Trigonal Ca3Al2Se6 from first principles

This crystal was built from Zn3Al2Te6 (R3; itself a constructed crystal) by replacing Zn by Ca, then replacing Te by Se.

We optimised the atoms and lattice with plane-wave r2SCAN in our DFT code, keeping the symmetry. We then ran the hybrid HSE06 (our DFT code) on the result. For comparison we relaxed it with PBEsol (our DFT code) and the machine-learned potential PET-OMAD-S.

Computing times, on virtual CPUs of a shared AMD EPYC server
Method | k-points | One run
r2SCAN (our DFT code) | 4×4×4 | 75 s on 1 CPU
PBEsol (our DFT code) | 4×4×4 | 41 s on 1 CPU
r2SCAN+rVV10 (our DFT code) | 4×4×4 | 40 s on 1 CPU
TASK (VASP) | 4×4×4 | not given
HSE06 (our DFT code) | 2×2×2 | 40 s on 1 CPU
HSE12s (VASP) | 2×2×2 | not given
PET-OMAD-S | n/a | under 1 s on 1 CPU
One run is the wall time to compute the 11-atom cell from scratch, at fixed geometry with those k-points, plus any analysis of its bands, orbitals and charges, which differs between methods.

An atom moved by 1.4 Å as the cell relaxed, so its bonds may not be those that it was built with. The cell's proportions changed by 25% as it relaxed.

Trigonal, R3 (No. 146, hexagonal axes), with a = 7.340 Å, c = 20.145 Å
Al 3a (0, 0, 0.1689), 3a (0, 0, 0.5003)
Ca 9b (0.3155, 0.0062, 0.0133)
Se 3a (0, 0, 0.2838), 3a (0, 0, 0.6155), 3a (0, 0, 0.9410), 9b (0.2776, 0.3330, 0.1201)

Ca has 4 Se at 2.72 to 2.94 Å; Al has 4 Se at 2.31 to 2.47 Å.

At 0 K, r2SCAN finds no imaginary vibration at the zone centre.

Property | r2SCAN | HSE06 | PBEsol | PET-OMAD-S
Band gap (eV) | 2.14 | 2.51 | 1.61 | n/a
Formation energy (eV/atom) | −1.568 | n/a | −1.325 | −1.325
Volume per atom (Å³) | 28.48 | n/a | 27.66 | 27.66
Mean static permittivity | 8.8 | n/a | 9.7 | n/a
Bulk modulus (GPa) | n/a | n/a | 23 | 21
Harmonic-mean electron mass (m_e) | 0.322 | n/a | 0.273 | n/a
Mean electronic permittivity | 4.77 | n/a | 5.49 | n/a
Shear modulus (GPa) | n/a | n/a | 11 | 11

In r2SCAN the gap is direct; the valence edge is mainly Se p. TASK in the program VASP disagrees on the harmonic-mean electron mass, giving 0.504 m_e.